Relaxed structures: Fm-3m LiF(100) on I4/mcm AgAuF4(100)

8 cells of LiF(100) on 1 of AgAuF4(100), with [011] along [010]; the film is strained by +0.2% and −3.7% in the plane and +1.4% along its normal. The learned potential PET-MAD placed the film on the substrate, for up to three pairs of terminations. DFT then relaxed up to 6 Å on each side of the interface, with the rest of the substrate held and the rest of the film rigid, and the same atoms of each slab alone.

The interface (16 Ag, 16 Au, 136 F and 72 Li atoms), relaxed in r2SCAN+rVV10:
240
Lattice="5.6233 0 0 0 10.8029 0 0 0 53.76" pbc="T T F"
F 4.431 1.355 6.92
F 1.191 4.026 6.922
F 1.2 6.756 6.918
F 4.446 9.42 6.922
Au 0.156 5.396 7.813
Au 5.474 10.796 7.811
Ag 2.811 2.695 7.892
Ag 2.811 8.097 7.901
F 0.91 1.361 8.72
F 4.703 4.039 8.722
F 4.717 6.763 8.72
F 0.927 9.444 8.725
F 3.752 1.381 9.773
F 1.873 4.013 9.775
F 1.869 6.78 9.775
F 3.756 9.418 9.778
Au 2.776 0 10.741
Ag 5.623 2.698 10.685
Au 2.847 5.399 10.741
Ag 0.002 8.1 10.683
F 1.805 1.383 11.709
F 3.823 4.02 11.71
F 3.82 6.782 11.707
F 1.8 9.424 11.711
F 4.64 1.384 12.61
F 0.983 4.018 12.61
F 0.983 6.785 12.61
F 4.64 9.419 12.61
Au 0 0 13.593
Ag 2.812 2.701 13.593
Au 0 5.401 13.593
Ag 2.812 8.102 13.593
F 0.983 1.384 14.576
F 4.64 4.018 14.576
F 4.64 6.785 14.576
F 0.983 9.419 14.576
F 3.795 1.384 15.422
F 1.828 4.018 15.422
F 1.828 6.785 15.422
F 3.795 9.419 15.422
Au 2.812 0 16.405
Ag 0 2.701 16.405
Au 2.812 5.401 16.405
Ag 0 8.102 16.405
F 1.828 1.384 17.388
F 3.795 4.018 17.388
F 3.795 6.785 17.388
F 1.828 9.419 17.388
F 4.64 1.384 18.233
F 0.983 4.018 18.233
F 0.983 6.785 18.233
F 4.64 9.419 18.233
Au 0 0 19.216
Ag 2.812 2.701 19.216
Au 0 5.401 19.216
Ag 2.812 8.102 19.216
F 0.983 1.384 20.2
F 4.64 4.018 20.2
F 4.64 6.785 20.2
F 0.983 9.419 20.2
F 3.795 1.384 21.045
F 1.828 4.018 21.045
F 1.828 6.785 21.045
F 3.795 9.419 21.045
Au 2.812 0 22.028
Ag 0 2.701 22.028
Au 2.812 5.401 22.028
Ag 0 8.102 22.028
F 1.828 1.384 23.011
F 3.795 4.018 23.011
F 3.795 6.785 23.011
F 1.828 9.419 23.011
F 4.631 1.374 23.898
F 0.987 4.024 23.9
F 0.987 6.776 23.9
F 4.631 9.428 23.898
Ag 2.81 2.7 24.894
Au 0.006 5.4 24.871
Ag 2.809 8.101 24.892
Au 5.615 10.801 24.868
F 0.973 1.376 25.834
F 4.644 4.025 25.837
F 4.644 6.777 25.835
F 0.971 9.424 25.834
F 3.804 1.372 26.798
F 1.814 4.023 26.799
F 1.818 6.778 26.798
F 3.798 9.422 26.8
Au 2.871 5.4 27.689
Au 2.746 10.801 27.69
Ag 5.619 2.699 27.793
Ag 5.619 8.1 27.789
F 1.682 1.366 28.563
F 3.932 4.031 28.564
F 3.935 6.767 28.564
F 1.675 9.439 28.564
F 5.615 2.698 30.436
F 5.615 8.1 30.438
Li 1.43 1.338 30.59
Li 4.174 4.058 30.591
Li 4.174 6.739 30.59
Li 1.43 9.459 30.591
F 2.803 2.698 30.741
F 2.748 5.399 30.676
F 5.621 5.399 30.658
F 2.803 8.099 30.739
F 2.859 10.8 30.677
F 5.609 10.801 30.656
Li 4.215 1.357 30.756
Li 1.389 4.039 30.756
Li 1.388 6.758 30.756
Li 4.216 9.441 30.755
F 1.386 1.354 32.679
F 4.23 1.353 32.696
Li 2.801 2.697 32.674
Li 5.613 2.698 32.743
F 1.375 4.043 32.696
F 4.219 4.042 32.679
Li 2.808 5.398 32.672
Li 5.591 5.398 32.658
F 1.375 6.755 32.696
F 4.218 6.755 32.679
Li 2.801 8.099 32.674
Li 5.612 8.099 32.74
F 1.386 9.444 32.678
F 4.23 9.444 32.696
Li 0.011 10.8 32.658
Li 2.794 10.8 32.672
Li 1.397 1.345 34.703
Li 4.207 1.343 34.708
F 2.802 2.698 34.702
F 5.613 2.698 34.713
Li 1.393 4.053 34.709
Li 4.204 4.051 34.703
F 2.8 5.399 34.696
F 5.609 5.399 34.708
Li 1.393 6.745 34.708
Li 4.204 6.747 34.703
F 2.801 8.1 34.702
F 5.613 8.1 34.712
Li 1.397 9.452 34.703
Li 4.207 9.454 34.708
F 2.803 10.8 34.696
F 5.617 10.8 34.708
F 1.395 1.348 36.719
F 4.207 1.348 36.719
Li 2.801 2.698 36.719
Li 5.612 2.698 36.719
F 1.395 4.048 36.719
F 4.207 4.048 36.719
Li 2.801 5.399 36.719
Li 5.612 5.399 36.719
F 1.395 6.749 36.719
F 4.207 6.749 36.719
Li 2.801 8.1 36.719
Li 5.612 8.1 36.719
F 1.395 9.45 36.719
F 4.207 9.45 36.719
Li 2.801 10.8 36.719
Li 5.612 10.8 36.719
Li 1.395 1.348 38.729
Li 4.207 1.348 38.729
F 2.801 2.698 38.729
F 5.612 2.698 38.729
Li 1.395 4.048 38.729
Li 4.207 4.048 38.729
F 2.801 5.399 38.729
F 5.612 5.399 38.729
Li 1.395 6.749 38.729
Li 4.207 6.749 38.729
F 2.801 8.1 38.729
F 5.612 8.1 38.729
Li 1.395 9.45 38.729
Li 4.207 9.45 38.729
F 2.801 10.8 38.729
F 5.612 10.8 38.729
F 1.395 1.348 40.739
F 4.207 1.348 40.739
Li 2.801 2.698 40.739
Li 5.612 2.698 40.739
F 1.395 4.048 40.739
F 4.207 4.048 40.739
Li 2.801 5.399 40.739
Li 5.612 5.399 40.739
F 1.395 6.749 40.739
F 4.207 6.749 40.739
Li 2.801 8.1 40.739
Li 5.612 8.1 40.739
F 1.395 9.45 40.739
F 4.207 9.45 40.739
Li 2.801 10.8 40.739
Li 5.612 10.8 40.739
Li 1.395 1.348 42.75
Li 4.207 1.348 42.75
F 2.801 2.698 42.75
F 5.612 2.698 42.75
Li 1.395 4.048 42.75
Li 4.207 4.048 42.75
F 2.801 5.399 42.75
F 5.612 5.399 42.75
Li 1.395 6.749 42.75
Li 4.207 6.749 42.75
F 2.801 8.1 42.75
F 5.612 8.1 42.75
Li 1.395 9.45 42.75
Li 4.207 9.45 42.75
F 2.801 10.8 42.75
F 5.612 10.8 42.75
F 1.397 1.347 44.763
F 4.209 1.347 44.763
Li 2.804 2.699 44.77
Li 5.615 2.699 44.77
F 1.397 4.048 44.763
F 4.209 4.048 44.763
Li 2.804 5.399 44.77
Li 5.615 5.399 44.77
F 1.397 6.749 44.763
F 4.209 6.749 44.763
Li 2.804 8.1 44.77
Li 5.615 8.1 44.77
F 1.397 9.45 44.763
F 4.209 9.45 44.763
Li 2.804 10.801 44.77
Li 5.615 10.801 44.77
Li 1.397 1.345 46.725
Li 4.208 1.345 46.725
Li 1.397 4.045 46.725
Li 4.208 4.045 46.725
Li 1.397 6.746 46.725
Li 4.208 6.746 46.725
Li 1.397 9.447 46.725
Li 4.208 9.447 46.725
F 2.805 2.698 46.807
F 5.617 2.698 46.807
F 2.805 5.399 46.807
F 5.617 5.399 46.807
F 2.805 8.1 46.807
F 5.617 8.1 46.807
F 2.805 10.8 46.807
F 5.617 10.8 46.807

The strained slab of Fm-3m LiF(100) alone (72 F and 72 Li atoms), relaxed in r2SCAN+rVV10:
144
Lattice="5.6233 0 0 0 10.8029 0 0 0 30.24" pbc="T T F"
Li 1.393 1.346 7.115
Li 4.205 1.345 7.113
F 2.8 2.696 7.055
F 5.612 2.697 7.054
Li 1.394 4.046 7.113
Li 4.206 4.046 7.115
F 2.801 5.397 7.055
F 5.613 5.397 7.055
Li 1.394 6.747 7.113
Li 4.206 6.747 7.115
F 2.8 8.098 7.055
F 5.612 8.098 7.054
Li 1.393 9.447 7.116
Li 4.206 9.447 7.113
F 2.8 10.799 7.055
F 5.612 10.799 7.056
F 1.394 1.347 9.088
F 4.206 1.347 9.088
Li 2.799 2.697 9.074
Li 5.611 2.697 9.08
F 1.395 4.047 9.088
F 4.206 4.048 9.088
Li 2.8 5.397 9.077
Li 5.611 5.397 9.074
F 1.394 6.748 9.088
F 4.206 6.748 9.088
Li 2.799 8.098 9.075
Li 5.611 8.098 9.08
F 1.394 9.449 9.088
F 4.206 9.449 9.088
Li 2.799 10.799 9.076
Li 5.611 10.799 9.074
Li 1.393 1.347 11.1
Li 4.204 1.347 11.098
F 2.799 2.698 11.099
F 5.611 2.698 11.099
Li 1.393 4.048 11.098
Li 4.204 4.048 11.1
F 2.8 5.399 11.099
F 5.611 5.399 11.099
Li 1.393 6.748 11.099
Li 4.204 6.748 11.099
F 2.799 8.099 11.099
F 5.611 8.099 11.099
Li 1.393 9.45 11.099
Li 4.204 9.45 11.099
F 2.799 10.8 11.099
F 5.611 10.8 11.099
F 1.392 1.348 13.111
F 4.204 1.348 13.111
Li 2.798 2.699 13.111
Li 5.61 2.699 13.111
F 1.392 4.049 13.111
F 4.204 4.049 13.111
Li 2.798 5.399 13.111
Li 5.61 5.399 13.111
F 1.392 6.75 13.111
F 4.204 6.75 13.111
Li 2.798 8.1 13.111
Li 5.61 8.1 13.111
F 1.392 9.45 13.111
F 4.204 9.45 13.111
Li 2.798 10.801 13.111
Li 5.61 10.801 13.111
Li 1.392 1.348 15.122
Li 4.204 1.348 15.122
F 2.798 2.699 15.122
F 5.61 2.699 15.122
Li 1.392 4.049 15.122
Li 4.204 4.049 15.122
F 2.798 5.399 15.122
F 5.61 5.399 15.122
Li 1.392 6.75 15.122
Li 4.204 6.75 15.122
F 2.798 8.1 15.122
F 5.61 8.1 15.122
Li 1.392 9.45 15.122
Li 4.204 9.45 15.122
F 2.798 10.801 15.122
F 5.61 10.801 15.122
F 1.392 1.348 17.132
F 4.204 1.348 17.132
Li 2.798 2.699 17.132
Li 5.61 2.699 17.132
F 1.392 4.049 17.132
F 4.204 4.049 17.132
Li 2.798 5.399 17.132
Li 5.61 5.399 17.132
F 1.392 6.75 17.132
F 4.204 6.75 17.132
Li 2.798 8.1 17.132
Li 5.61 8.1 17.132
F 1.392 9.45 17.132
F 4.204 9.45 17.132
Li 2.798 10.801 17.132
Li 5.61 10.801 17.132
Li 1.392 1.348 19.142
Li 4.204 1.348 19.142
F 2.798 2.699 19.142
F 5.61 2.699 19.142
Li 1.392 4.049 19.142
Li 4.204 4.049 19.142
F 2.798 5.399 19.142
F 5.61 5.399 19.142
Li 1.392 6.75 19.142
Li 4.204 6.75 19.142
F 2.798 8.1 19.142
F 5.61 8.1 19.142
Li 1.392 9.45 19.142
Li 4.204 9.45 19.142
F 2.798 10.801 19.142
F 5.61 10.801 19.142
F 1.395 1.348 21.155
F 4.206 1.348 21.155
Li 2.801 2.699 21.162
Li 5.613 2.699 21.162
F 1.395 4.049 21.155
F 4.206 4.049 21.155
Li 2.801 5.4 21.162
Li 5.613 5.4 21.162
F 1.395 6.75 21.155
F 4.206 6.75 21.155
Li 2.801 8.101 21.162
Li 5.613 8.101 21.162
F 1.395 9.45 21.155
F 4.206 9.45 21.155
Li 2.801 10.802 21.162
Li 5.613 10.802 21.162
Li 1.394 1.345 23.118
Li 4.205 1.345 23.118
Li 1.394 4.046 23.118
Li 4.205 4.046 23.118
Li 1.394 6.747 23.118
Li 4.205 6.747 23.118
Li 1.394 9.447 23.118
Li 4.205 9.447 23.118
F 2.802 2.699 23.2
F 5.614 2.699 23.2
F 2.802 5.399 23.2
F 5.614 5.399 23.2
F 2.802 8.1 23.2
F 5.614 8.1 23.2
F 2.802 10.801 23.2
F 5.614 10.801 23.2
